Relaxed structures from a DFT study of CH2N adsorbed on Al-terminated θ-CuAl2(001) precovered with 8.2 N per nm²

They can include metastable forms and reference structures, such as a clean host or a free molecule. Learned potentials proposed many of the starting structures, and made any amorphous part.

A slab (Al64CCu24H2N13), relaxed in rev-vdW-DF2 with the first 48 atoms held:
104
Lattice="12.0884 0 0 0 12.0884 0 0 0 22.5" pbc="T T F"
Al 3.979 0.957 6
Al 10.023 0.957 6
Al 0.957 2.065 6
Al 7.001 2.065 6
Al 5.088 3.979 6
Al 11.132 3.979 6
Al 2.065 5.088 6
Al 8.11 5.088 6
Al 3.979 7.001 6
Al 10.023 7.001 6
Al 0.957 8.11 6
Al 7.001 8.11 6
Al 5.088 10.023 6
Al 11.132 10.023 6
Al 2.065 11.132 6
Al 8.11 11.132 6
Cu 0 0 7.218
Cu 6.044 0 7.218
Cu 3.022 3.022 7.218
Cu 9.066 3.022 7.218
Cu 0 6.044 7.218
Cu 6.044 6.044 7.218
Cu 3.022 9.066 7.218
Cu 9.066 9.066 7.218
Al 2.065 0.957 8.435
Al 8.11 0.957 8.435
Al 5.088 2.065 8.435
Al 11.132 2.065 8.435
Al 0.957 3.979 8.435
Al 7.001 3.979 8.435
Al 3.979 5.088 8.435
Al 10.023 5.088 8.435
Al 2.065 7.001 8.435
Al 8.11 7.001 8.435
Al 5.088 8.11 8.435
Al 11.132 8.11 8.435
Al 0.957 10.023 8.435
Al 7.001 10.023 8.435
Al 3.979 11.132 8.435
Al 10.023 11.132 8.435
Cu 0 0 9.653
Cu 6.044 0 9.653
Cu 3.022 3.022 9.653
Cu 9.066 3.022 9.653
Cu 0 6.044 9.653
Cu 6.044 6.044 9.653
Cu 3.022 9.066 9.653
Cu 9.066 9.066 9.653
Al 11.274 3.845 10.65
Al 2.148 5.234 10.679
Al 5.216 9.931 10.695
Al 8.181 11.272 10.688
Al 8.099 5.125 10.777
Al 11.192 9.949 10.788
Al 2.116 11.223 10.76
Al 7.054 2.019 10.9
Al 5.093 3.921 10.886
Al 10.008 7.053 10.854
Al 1.046 8.048 10.906
Al 10.204 1.034 10.955
Al 4.053 1.075 10.957
Al 1.09 1.891 10.965
Al 4.202 7.168 10.976
Al 7.061 7.928 11.001
Cu 11.991 5.91 11.946
Cu 9.224 3.216 11.974
Cu 8.936 9.225 11.988
Cu 3.174 9.304 12.01
Cu 6.05 11.895 12.04
Cu 2.85 3.322 12.162
Cu 0.065 11.802 12.211
Cu 6.103 5.793 12.268
Al 3.546 5.523 13.078
Al 9.838 11.554 13.295
Al 0.671 3.767 13.375
Al 7.285 3.912 13.566
Al 1.114 9.975 13.572
Al 1.469 1.144 13.746
Al 4.453 2.252 13.699
Al 7.58 7.093 13.797
N 9.198 3.787 13.919
Al 10.148 5.378 13.921
N 12.003 5.399 13.892
N 3.023 9.873 13.949
N 9.148 9.922 13.869
Al 4.161 11.395 13.965
N 6.125 11.47 14.046
Al 0.913 6.948 14.13
Al 10.316 8.486 14.149
Al 7.278 9.979 14.109
N 3.284 0.899 14.234
Al 7.201 0.958 14.18
Al 10.228 2.213 14.181
N 0.007 2.267 14.221
N 6.231 2.511 14.169
N 2.709 6.703 14.229
N 0.068 8.583 14.25
N 9.036 0.813 14.259
N 9.352 6.942 14.256
Al 3.726 8.2 14.409
N 6.685 8.401 14.718
C 5.426 8.18 15.447
H 5.45 7.204 15.969
H 5.321 8.929 16.259

A slab (Al64CCu24H2N13), relaxed in rev-vdW-DF2 with the first 48 atoms held:
104
Lattice="12.0884 0 0 0 12.0884 0 0 0 22.5" pbc="T T F"
Al 3.979 0.957 6
Al 10.023 0.957 6
Al 0.957 2.065 6
Al 7.001 2.065 6
Al 5.088 3.979 6
Al 11.132 3.979 6
Al 2.065 5.088 6
Al 8.11 5.088 6
Al 3.979 7.001 6
Al 10.023 7.001 6
Al 0.957 8.11 6
Al 7.001 8.11 6
Al 5.088 10.023 6
Al 11.132 10.023 6
Al 2.065 11.132 6
Al 8.11 11.132 6
Cu 0 0 7.218
Cu 6.044 0 7.218
Cu 3.022 3.022 7.218
Cu 9.066 3.022 7.218
Cu 0 6.044 7.218
Cu 6.044 6.044 7.218
Cu 3.022 9.066 7.218
Cu 9.066 9.066 7.218
Al 2.065 0.957 8.435
Al 8.11 0.957 8.435
Al 5.088 2.065 8.435
Al 11.132 2.065 8.435
Al 0.957 3.979 8.435
Al 7.001 3.979 8.435
Al 3.979 5.088 8.435
Al 10.023 5.088 8.435
Al 2.065 7.001 8.435
Al 8.11 7.001 8.435
Al 5.088 8.11 8.435
Al 11.132 8.11 8.435
Al 0.957 10.023 8.435
Al 7.001 10.023 8.435
Al 3.979 11.132 8.435
Al 10.023 11.132 8.435
Cu 0 0 9.653
Cu 6.044 0 9.653
Cu 3.022 3.022 9.653
Cu 9.066 3.022 9.653
Cu 0 6.044 9.653
Cu 6.044 6.044 9.653
Cu 3.022 9.066 9.653
Cu 9.066 9.066 9.653
Al 11.257 3.872 10.677
Al 2.167 5.245 10.677
Al 5.226 9.91 10.684
Al 8.16 11.258 10.702
Al 5.116 3.94 10.833
Al 8.122 5.164 10.804
Al 11.173 9.918 10.825
Al 2.078 11.162 10.758
Al 3.96 1.026 10.863
Al 10.194 1.082 10.907
Al 7.066 2.033 10.896
Al 10.079 7.089 10.93
Al 1.051 8.031 10.915
Al 1.018 1.885 10.955
Al 4.206 7.092 11.038
Al 7.125 7.941 10.996
Cu 2.868 3.192 11.993
Cu 9.206 3.233 11.991
Cu 0.021 5.824 12.009
Cu 3.208 9.251 12.015
Cu 5.929 12.021 11.969
Cu 8.969 9.342 12.115
Cu 0.043 11.795 12.18
Cu 6.098 5.759 12.312
Al 9.666 11.526 13.05
Al 6.863 9.945 13.341
Al 3.664 5.498 13.383
Al 1.153 9.981 13.522
Al 7.255 3.875 13.623
Al 7.725 7.219 13.67
Al 10.49 8.297 13.7
Al 1.348 0.998 13.816
N 2.956 3.824 13.915
N 3.039 9.915 13.928
Al 4.078 11.477 13.921
N 5.983 11.521 13.921
N 9.213 3.723 13.954
Al 1.035 3.795 14.028
Al 10.238 5.29 13.977
N 0.042 5.373 14
Al 10.247 2.122 14.132
Al 4.229 2.425 14.137
N 8.973 0.73 14.192
Al 7.107 0.942 14.155
Al 1.022 6.963 14.183
N 0.152 8.568 14.177
N 3.167 0.916 14.279
N 0.052 2.263 14.328
N 6.117 2.52 14.257
N 2.815 6.819 14.334
N 9.443 6.884 14.252
N 6.602 8.488 14.385
Al 3.784 8.325 14.55
C 5.573 8.377 15.436
H 5.721 7.47 16.05
H 5.638 9.231 16.137

A slab (Al64CCu24H2N13), relaxed in rev-vdW-DF2 with the first 48 atoms held:
104
Lattice="12.0884 0 0 0 12.0884 0 0 0 22.5" pbc="T T F"
Al 3.979 0.957 6
Al 10.023 0.957 6
Al 0.957 2.065 6
Al 7.001 2.065 6
Al 5.088 3.979 6
Al 11.132 3.979 6
Al 2.065 5.088 6
Al 8.11 5.088 6
Al 3.979 7.001 6
Al 10.023 7.001 6
Al 0.957 8.11 6
Al 7.001 8.11 6
Al 5.088 10.023 6
Al 11.132 10.023 6
Al 2.065 11.132 6
Al 8.11 11.132 6
Cu 0 0 7.218
Cu 6.044 0 7.218
Cu 3.022 3.022 7.218
Cu 9.066 3.022 7.218
Cu 0 6.044 7.218
Cu 6.044 6.044 7.218
Cu 3.022 9.066 7.218
Cu 9.066 9.066 7.218
Al 2.065 0.957 8.435
Al 8.11 0.957 8.435
Al 5.088 2.065 8.435
Al 11.132 2.065 8.435
Al 0.957 3.979 8.435
Al 7.001 3.979 8.435
Al 3.979 5.088 8.435
Al 10.023 5.088 8.435
Al 2.065 7.001 8.435
Al 8.11 7.001 8.435
Al 5.088 8.11 8.435
Al 11.132 8.11 8.435
Al 0.957 10.023 8.435
Al 7.001 10.023 8.435
Al 3.979 11.132 8.435
Al 10.023 11.132 8.435
Cu 0 0 9.653
Cu 6.044 0 9.653
Cu 3.022 3.022 9.653
Cu 9.066 3.022 9.653
Cu 0 6.044 9.653
Cu 6.044 6.044 9.653
Cu 3.022 9.066 9.653
Cu 9.066 9.066 9.653
Al 11.314 3.876 10.674
Al 2.15 5.242 10.681
Al 5.245 9.934 10.678
Al 2.086 11.166 10.745
Al 8.151 11.277 10.722
Al 8.126 5.16 10.784
Al 11.127 9.905 10.824
Al 3.966 1.034 10.874
Al 10.192 1.08 10.902
Al 7.081 2.05 10.937
Al 5.096 3.93 10.861
Al 10.069 7.095 10.943
Al 1.036 8.058 10.901
Al 1.02 1.851 10.957
Al 4.181 7.084 10.995
Al 7.115 7.925 10.971
Cu 2.857 3.164 11.998
Cu 9.275 3.271 11.971
Cu 0.012 5.896 12.017
Cu 3.206 9.272 11.97
Cu 5.932 12.085 12
Cu 0.055 11.736 12.146
Cu 8.849 9.363 12.166
Cu 6.106 5.707 12.309
Al 9.754 11.476 13.051
Al 3.632 5.431 13.335
Al 6.653 9.926 13.385
Al 1.269 9.969 13.546
Al 7.462 3.987 13.662
Al 10.502 8.38 13.721
Al 1.158 0.951 13.831
Al 7.504 7.278 13.75
N 9.356 3.834 13.909
N 2.711 3.868 13.887
N 3.185 9.877 13.901
Al 0.85 3.86 13.974
N 0.026 5.521 14.024
Al 10.223 5.475 13.973
Al 4.049 11.54 13.954
N 5.971 11.614 13.966
N 9.101 0.701 14.169
Al 7.265 0.923 14.165
Al 10.235 2.177 14.15
Al 1.159 7.03 14.194
Al 4.184 8.28 14.167
N 6.044 8.396 14.225
N 0.203 8.593 14.173
N 12.074 2.297 14.348
N 2.992 6.878 14.274
N 9.313 7.037 14.252
N 2.92 0.819 14.381
Al 3.703 2.446 14.508
N 6.678 2.603 14.576
C 5.449 2.826 15.376
H 5.401 3.881 15.716
H 5.495 2.237 16.313

A slab (Al64Cu24N12), relaxed in rev-vdW-DF2 with the first 48 atoms held:
100
Lattice="12.0884 0 0 0 12.0884 0 0 0 22.5" pbc="T T F"
Al 3.979 0.957 6
Al 10.023 0.957 6
Al 0.957 2.065 6
Al 7.001 2.065 6
Al 5.088 3.979 6
Al 11.132 3.979 6
Al 2.065 5.088 6
Al 8.11 5.088 6
Al 3.979 7.001 6
Al 10.023 7.001 6
Al 0.957 8.11 6
Al 7.001 8.11 6
Al 5.088 10.023 6
Al 11.132 10.023 6
Al 2.065 11.132 6
Al 8.11 11.132 6
Cu 0 0 7.218
Cu 6.044 0 7.218
Cu 3.022 3.022 7.218
Cu 9.066 3.022 7.218
Cu 0 6.044 7.218
Cu 6.044 6.044 7.218
Cu 3.022 9.066 7.218
Cu 9.066 9.066 7.218
Al 2.065 0.957 8.435
Al 8.11 0.957 8.435
Al 5.088 2.065 8.435
Al 11.132 2.065 8.435
Al 0.957 3.979 8.435
Al 7.001 3.979 8.435
Al 3.979 5.088 8.435
Al 10.023 5.088 8.435
Al 2.065 7.001 8.435
Al 8.11 7.001 8.435
Al 5.088 8.11 8.435
Al 11.132 8.11 8.435
Al 0.957 10.023 8.435
Al 7.001 10.023 8.435
Al 3.979 11.132 8.435
Al 10.023 11.132 8.435
Cu 0 0 9.653
Cu 6.044 0 9.653
Cu 3.022 3.022 9.653
Cu 9.066 3.022 9.653
Cu 0 6.044 9.653
Cu 6.044 6.044 9.653
Cu 3.022 9.066 9.653
Cu 9.066 9.066 9.653
Al 11.266 3.884 10.684
Al 2.189 5.258 10.677
Al 5.196 9.936 10.667
Al 2.081 11.226 10.729
Al 8.167 11.247 10.713
Al 5.125 3.944 10.847
Al 8.132 5.16 10.793
Al 3.999 1.049 10.878
Al 10.196 1.074 10.919
Al 7.077 2.026 10.911
Al 10.089 7.083 10.909
Al 7.056 7.998 10.866
Al 1.017 8.053 10.901
Al 11.135 9.919 10.851
Al 1.018 1.894 10.964
Al 4.196 7.119 11.038
Cu 2.883 3.195 11.999
Cu 9.235 3.226 11.992
Cu 0.072 5.834 12.02
Cu 3.119 9.343 11.951
Cu 5.963 11.991 11.981
Cu 8.819 9.302 12.206
Cu 0.029 11.8 12.185
Cu 6.106 5.751 12.321
Al 9.662 11.48 13.069
Al 7.96 7.056 13.295
Al 3.752 5.474 13.385
Al 6.415 9.672 13.35
Al 7.3 3.814 13.609
Al 1.15 10.017 13.564
Al 10.554 8.296 13.674
Al 1.358 1.004 13.812
N 3.005 3.828 13.927
N 3.021 9.953 13.898
Al 4.061 11.496 13.946
N 5.964 11.458 13.923
N 9.268 3.715 13.961
Al 1.089 3.794 14.037
Al 10.341 5.258 14.009
N 0.148 5.399 14.022
Al 10.272 2.096 14.126
Al 4.263 2.419 14.144
Al 4.035 8.374 14.061
N 8.993 0.706 14.197
Al 7.121 0.87 14.155
N 9.527 6.86 14.223
Al 1.16 6.995 14.186
N 0.207 8.557 14.174
N 3.169 0.938 14.296
N 0.076 2.276 14.329
N 6.153 2.471 14.257
N 2.983 6.886 14.274
